Relaxed structures from a DFT study of the aqueous cleavage of the Si-Ge bond of Si(GeH3)(OH)2-GeH3 (a cluster model of SiGe) by HF with H3O⁺; 3 further explicit waters, its parts already together

They can include metastable forms and fragments. Learned potentials proposed many of the starting structures.

The reactants' complex (1 F, 2 Ge, 18 H, 6 O and 1 Si atoms, charge +1, singlet), relaxed in B3LYP-D4 in a continuum of water:
28
pbc="F F F"
O -0.327 1.114 -1.247
Si 0.494 -0.357 -1.288
O 0.616 -0.791 0.307
Ge 2.738 -0.02 -2.049
Ge -0.828 -1.961 -2.484
F 0.999 2.579 2.36
O -1.642 -1.814 1.346
O -2.589 0.637 2.123
O -1.119 2.296 0.933
O 2.222 0.594 1.927
H -0.551 1.569 -2.075
H 1.638 0.028 1.347
H 2.749 0.707 -3.409
H 3.511 0.837 -1.024
H 3.463 -1.37 -2.209
H -2.153 -2.212 -1.73
H -0.075 -3.3 -2.611
H -1.161 -1.45 -3.9
H -2.329 -0.279 1.853
H -1.56 -2.496 2.033
H -2.121 -2.24 0.614
H -0.179 -1.198 0.748
H -3.524 0.73 1.882
H -1.744 1.61 1.423
H -0.811 1.864 0.071
H -0.304 2.44 1.503
H 3.01 0.789 1.391
H 1.576 1.695 2.166

The products' complex (1 F, 2 Ge, 18 H, 6 O and 1 Si atoms, charge +1, singlet), relaxed in B3LYP-D4 in a continuum of water:
28
pbc="F F F"
O 0.158 1.729 -0.958
Si -1.365 1.365 -0.502
O -1.543 -0.262 -0.735
Ge -2.006 2.112 1.666
Ge -0.665 -1.95 2.172
F -2.281 2.1 -1.619
O 0.403 -1.61 -1.955
O 2.168 0.882 0.6
O 2.311 -1.72 -0.303
O 1.104 0.46 -3.286
H 0.917 1.459 -0.369
H -2.324 -0.732 -0.401
H -2.212 3.636 1.631
H -0.892 1.766 2.666
H -3.314 1.424 2.091
H -2.113 -1.431 2.174
H -0.392 -2.703 3.488
H 0.303 -0.765 2.051
H 0.587 0.653 -4.084
H 1.913 0.914 1.537
H 0.695 -0.854 -2.591
H -0.379 -1.225 -1.463
H 1.175 -1.707 -1.258
H 2.983 1.407 0.538
H 2.122 -2.321 0.436
H -0.462 -2.909 0.987
H 0.788 1.096 -2.605
H 2.323 -0.814 0.091

An intermediate (1 F, 2 Ge, 18 H, 6 O and 1 Si atoms, charge +1, singlet), relaxed in B3LYP-D4 in a continuum of water:
28
pbc="F F F"
O -1.162 0.916 0.429
Si -0.942 -0.781 0.583
O 0.27 -1.462 -0.428
Ge -1.917 -2.035 2.41
Ge -2.805 -1.317 -1.032
F 0.357 -0.403 1.705
O 0.783 2.519 0.062
O 2.533 1.037 1.31
O 2.441 -0.24 -0.965
O 1.573 1.828 -2.364
H -0.029 1.896 0.235
H -0.051 -1.868 -1.248
H -2.182 -1.138 3.646
H -0.974 -3.167 2.891
H -3.266 -2.705 2.052
H -2.985 -2.849 -1.259
H -2.737 -0.732 -2.48
H -4.202 -0.858 -0.512
H -1.886 1.192 -0.153
H 2.681 0.226 -0.102
H 1.046 2.373 -0.899
H 1.536 2.126 0.607
H 3.232 1.213 1.96
H 1.85 0.468 1.736
H 2.169 0.495 -1.597
H 1.577 -0.773 -0.752
H 2.22 2.389 -2.825
H 0.869 1.647 -3.009

An intermediate (1 F, 2 Ge, 18 H, 6 O and 1 Si atoms, charge +1, singlet), relaxed in B3LYP-D4 in a continuum of water:
28
pbc="F F F"
O -1.334 -0.636 0.481
Si -0.548 -2.018 0.12
O 0.513 -1.642 -1.102
Ge 0.469 -3.013 2.024
Ge -2.929 0.839 -1.853
F -1.605 -3.058 -0.534
O -0.181 1.5 1.394
O 1.853 0.605 -1.065
O 2.312 0.675 1.521
O 0.104 2.535 -0.996
H -1.921 -0.186 -0.27
H 1.017 -2.347 -1.543
H 1.222 -4.284 1.594
H 1.464 -2.023 2.656
H -0.614 -3.374 3.055
H -3.174 0.198 -3.287
H -4.317 1.608 -1.758
H -2.108 2.105 -2.41
H 3.015 1.231 1.896
H 0.772 1.229 1.591
H -0.711 2.398 -1.532
H -0.661 0.64 1.127
H -0.129 2.035 0.536
H 1.332 -0.259 -1.157
H 2.408 -0.202 1.933
H 2.162 0.628 -0.102
H 0.399 3.445 -1.163
H 1.192 1.371 -1.156
